Relaxed structures: R-3m GeSb2Te4(0001) on C2/m In2Ge2O7(010)

6 cells of GeSb2Te4(0001) on 3 of In2Ge2O7(010), with [10-10] along [101]; the film is strained by +3.2% and −0.4% in the plane and −1.5% along its normal. The learned potential PET-MAD placed the film on the substrate, for up to three pairs of terminations. DFT then relaxed up to 6 Å on each side of the interface, with the rest of the substrate held and the rest of the film rigid, and the same atoms of each slab alone.

The interface (42 Ge, 30 In, 105 O, 24 Sb and 48 Te atoms), relaxed in r2SCAN+rVV10:
249
Lattice="3.5105 6.5385 0 -11.305 6.5385 0 0 0 60.48" pbc="T T F"
O 0.713 1.854 6.525
O -7.083 4.686 6.521
O -2.145 4.686 6.521
O -5.653 8.393 6.525
O -0.715 8.393 6.525
O -8.512 11.224 6.521
In -5.653 3.272 6.736
In -0.715 3.272 6.736
In -7.081 9.811 6.736
O -8.835 6.54 7.605
O -3.897 6.54 7.605
O 1.042 6.54 7.605
Ge -7.989 5.064 7.989
Ge -3.05 5.064 7.989
Ge 1.888 5.064 7.989
Ge -9.682 8.016 7.99
Ge -4.744 8.017 7.99
Ge 0.195 8.017 7.99
O -1.941 2.545 8.286
O -4.426 3.999 8.287
O 0.513 3.999 8.287
O -8.307 9.083 8.286
O -3.369 9.083 8.286
O -5.854 10.538 8.287
O 0.666 1.473 9.472
O -7.033 5.066 9.472
O -2.095 5.066 9.472
O -5.701 8.011 9.472
O -0.762 8.011 9.472
O -8.461 11.605 9.472
In -5.653 3.271 9.887
In -0.714 3.271 9.887
In -7.081 9.809 9.887
In -0.001 0.001 10.83
In -6.367 6.539 10.83
In -1.429 6.539 10.83
O -1.387 1.701 11.115
O -4.981 4.838 11.116
O -0.042 4.838 11.116
O -7.754 8.24 11.115
O -2.815 8.24 11.115
O -6.409 11.377 11.116
Ge -2.392 1.733 12.55
O -3.183 3.269 12.55
O 1.755 3.269 12.55
Ge -3.974 4.805 12.55
Ge 0.964 4.805 12.55
O -7.582 5.948 12.55
O -2.644 5.948 12.55
O 2.294 5.948 12.55
O -10.089 7.129 12.55
O -5.151 7.129 12.55
O -0.212 7.129 12.55
Ge -8.759 8.272 12.55
Ge -3.82 8.272 12.55
O -4.611 9.808 12.55
Ge -5.402 11.344 12.55
O -1.421 1.696 14.014
O -4.946 4.842 14.014
O -0.007 4.842 14.014
O -7.787 8.235 14.014
O -2.849 8.235 14.014
O -6.374 11.38 14.014
In 0 0 14.254
In -6.367 6.538 14.254
In -1.428 6.538 14.254
In -5.652 3.269 15.249
In -0.714 3.269 15.249
In -7.08 9.808 15.249
O 0.707 1.573 15.49
O -7.073 4.966 15.49
O -2.135 4.966 15.49
O -5.66 8.111 15.49
O -0.721 8.111 15.49
O -8.501 11.504 15.49
O -1.93 2.679 16.954
O -4.436 3.86 16.954
O 0.502 3.86 16.954
Ge -8.045 5.003 16.954
Ge -3.106 5.003 16.954
Ge 1.832 5.003 16.954
O -8.836 6.538 16.954
O -3.897 6.538 16.954
O 1.041 6.538 16.954
Ge -9.627 8.074 16.954
Ge -4.688 8.074 16.954
Ge 0.25 8.074 16.954
O -8.297 9.217 16.954
O -3.358 9.217 16.954
O -5.864 10.398 16.954
O 0.707 1.573 18.418
O -7.073 4.966 18.418
O -2.135 4.966 18.418
O -5.66 8.111 18.418
O -0.721 8.111 18.418
O -8.501 11.504 18.418
In -5.652 3.269 18.659
In -0.714 3.269 18.659
In -7.08 9.808 18.659
In 0 0 19.654
In -6.367 6.538 19.654
In -1.428 6.538 19.654
O -1.421 1.696 19.894
O -4.946 4.842 19.894
O -0.007 4.842 19.894
O -7.787 8.235 19.894
O -2.849 8.235 19.894
O -6.374 11.38 19.894
Ge -2.392 1.733 21.358
O -3.183 3.269 21.358
O 1.755 3.269 21.358
Ge -3.974 4.805 21.358
Ge 0.964 4.805 21.358
O -7.582 5.948 21.358
O -2.644 5.948 21.358
O 2.294 5.948 21.358
O -10.089 7.129 21.358
O -5.151 7.129 21.358
O -0.212 7.129 21.358
Ge -8.759 8.272 21.358
Ge -3.82 8.272 21.358
O -4.611 9.808 21.358
Ge -5.402 11.344 21.358
O -1.406 1.704 22.808
O -4.963 4.84 22.804
O -0.023 4.835 22.806
O -7.776 8.233 22.806
O -2.8 8.24 22.79
O -6.416 11.379 22.791
In -0.007 0.009 23.073
In -6.368 6.537 23.057
In -1.419 6.533 23.076
In -5.633 3.271 24.02
In -7.101 9.806 24.01
In -0.715 3.271 24.052
O -5.622 8.029 24.321
O 0.657 1.527 24.398
O -2.097 5.008 24.384
O -7.101 5.061 24.35
O -0.718 8.007 24.429
O -8.503 11.605 24.413
O -8.277 9.051 25.648
O -3.336 9.146 25.622
O -5.887 10.462 25.614
O -1.937 2.588 25.711
O -4.458 4.018 25.662
O 0.503 3.989 25.696
Ge -8.068 5.065 25.817
Ge -4.676 8.01 25.8
Ge -3.033 5.033 25.874
Ge 1.887 5.07 25.917
Ge -9.704 8.043 25.882
Ge 0.207 8.019 25.929
O -3.734 6.591 26.144
O -9.013 6.482 26.172
O 1.066 6.554 26.343
In -5.684 3.321 27.228
In -7.052 9.743 27.216
In -0.706 3.296 27.304
O -7.172 4.778 27.284
O -5.602 8.253 27.256
O 0.741 1.818 27.387
O -2.157 4.765 27.381
O -0.747 8.355 27.376
O -8.457 11.262 27.353
Te -2.42 2.161 29.731
Te 1.071 4.392 29.713
Te -10.034 6.604 29.739
Te -2.587 6.563 29.679
Te -6.127 4.322 29.935
Te -6.416 8.921 29.957
Sb -0.065 2.223 31.397
Sb -3.691 4.381 31.436
Sb -0.136 6.405 31.409
Sb -3.644 8.577 31.518
Sb -7.548 11.022 31.534
Sb -7.741 6.717 31.571
Te -5.223 10.948 33.445
Te -1.213 4.349 33.5
Te -5.016 6.47 33.484
Te 2.308 6.586 33.532
Te -8.77 8.675 33.502
Te -1.397 8.729 33.479
Ge -2.418 2.127 35.144
Ge -6.187 4.307 35.144
Ge 1.221 4.307 35.144
Ge -9.955 6.486 35.144
Ge -2.547 6.486 35.144
Ge -6.316 8.666 35.144
Te 0.055 2.122 36.812
Te -3.713 4.302 36.812
Te -7.482 6.481 36.812
Te -0.074 6.481 36.812
Te -3.842 8.661 36.812
Te -7.611 10.84 36.812
Sb -1.234 4.287 38.794
Sb -5.003 6.466 38.794
Sb 2.405 6.466 38.794
Sb -8.771 8.646 38.794
Sb -1.363 8.646 38.794
Sb -5.132 10.825 38.794
Te -2.397 2.099 40.464
Te -6.166 4.279 40.464
Te 1.242 4.279 40.464
Te -9.934 6.458 40.464
Te -2.526 6.458 40.464
Te -6.295 8.638 40.464
Te 0.031 2.157 43.362
Te -3.737 4.337 43.362
Te -7.505 6.516 43.362
Te -0.098 6.516 43.362
Te -3.866 8.696 43.362
Te -7.634 10.875 43.362
Sb -1.261 4.329 45.037
Sb -5.03 6.509 45.037
Sb 2.378 6.509 45.037
Sb -8.798 8.688 45.037
Sb -1.39 8.688 45.037
Sb -5.159 10.868 45.037
Te -2.424 2.135 47.019
Te -6.192 4.315 47.019
Te 1.216 4.315 47.019
Te -9.96 6.494 47.019
Te -2.553 6.494 47.019
Te -6.321 8.674 47.019
Ge 0.051 2.127 48.694
Ge -3.718 4.307 48.694
Ge -7.486 6.486 48.694
Ge -0.078 6.486 48.694
Ge -3.846 8.666 48.694
Ge -7.615 10.845 48.694
Te -1.225 4.277 50.324
Te -4.994 6.456 50.324
Te 2.414 6.456 50.324
Te -8.762 8.636 50.324
Te -1.354 8.636 50.324
Te -5.123 10.815 50.324
Sb -2.368 2.062 52.312
Sb -6.136 4.241 52.312
Sb 1.271 4.241 52.312
Sb -9.905 6.421 52.312
Sb -2.497 6.421 52.312
Sb -6.265 8.6 52.312
Te 0.111 2.044 53.981
Te -3.657 4.224 53.981
Te -7.426 6.403 53.981
Te -0.018 6.403 53.981
Te -3.786 8.583 53.981
Te -7.554 10.762 53.981

The strained slab of R-3m GeSb2Te4(0001) alone (12 Ge, 24 Sb and 48 Te atoms), relaxed in r2SCAN+rVV10:
84
Lattice="3.5105 6.5385 0 -11.305 6.5385 0 0 0 38.4" pbc="T T F"
Te -2.461 2.244 7.116
Te -6.229 4.424 7.116
Te 1.179 4.424 7.116
Te -9.997 6.603 7.117
Te -2.59 6.603 7.115
Te -6.358 8.783 7.116
Sb 0.018 2.211 8.785
Sb -3.751 4.39 8.785
Sb -7.519 6.569 8.785
Sb -0.112 6.569 8.785
Sb -3.879 8.749 8.785
Sb -7.648 10.928 8.785
Te -1.259 4.364 10.766
Te -5.028 6.544 10.766
Te 2.38 6.544 10.766
Te -8.796 8.723 10.766
Te -1.388 8.723 10.766
Te -5.157 10.903 10.765
Ge -2.409 2.141 12.429
Ge -6.177 4.321 12.429
Ge 1.23 4.321 12.429
Ge -9.946 6.5 12.429
Ge -2.538 6.5 12.429
Ge -6.306 8.68 12.429
Te 0.065 2.137 14.098
Te -3.704 4.316 14.098
Te -7.472 6.496 14.098
Te -0.064 6.496 14.098
Te -3.833 8.675 14.098
Te -7.601 10.855 14.098
Sb -1.225 4.301 16.079
Sb -4.993 6.48 16.079
Sb 2.414 6.48 16.079
Sb -8.762 8.66 16.079
Sb -1.354 8.66 16.079
Sb -5.122 10.839 16.079
Te -2.388 2.113 17.749
Te -6.156 4.293 17.749
Te 1.252 4.293 17.749
Te -9.924 6.472 17.749
Te -2.517 6.472 17.749
Te -6.285 8.652 17.749
Te 0.041 2.171 20.648
Te -3.728 4.351 20.648
Te -7.496 6.53 20.648
Te -0.088 6.53 20.648
Te -3.856 8.71 20.648
Te -7.625 10.889 20.648
Sb -1.252 4.344 22.323
Sb -5.02 6.523 22.323
Sb 2.388 6.523 22.323
Sb -8.788 8.703 22.323
Sb -1.381 8.703 22.323
Sb -5.149 10.882 22.323
Te -2.414 2.15 24.305
Te -6.182 4.329 24.305
Te 1.225 4.329 24.305
Te -9.951 6.508 24.305
Te -2.543 6.508 24.305
Te -6.311 8.688 24.305
Ge 0.06 2.142 25.98
Ge -3.708 4.321 25.98
Ge -7.476 6.5 25.98
Ge -0.069 6.5 25.98
Ge -3.837 8.68 25.98
Ge -7.605 10.859 25.98
Te -1.216 4.291 27.61
Te -4.984 6.47 27.61
Te 2.424 6.47 27.61
Te -8.752 8.65 27.61
Te -1.345 8.65 27.61
Te -5.113 10.829 27.61
Sb -2.358 2.076 29.598
Sb -6.127 4.256 29.598
Sb 1.281 4.256 29.598
Sb -9.895 6.435 29.598
Sb -2.487 6.435 29.598
Sb -6.256 8.615 29.598
Te 0.121 2.059 31.267
Te -3.648 4.238 31.267
Te -7.416 6.418 31.267
Te -0.008 6.418 31.267
Te -3.777 8.597 31.267
Te -7.545 10.777 31.267
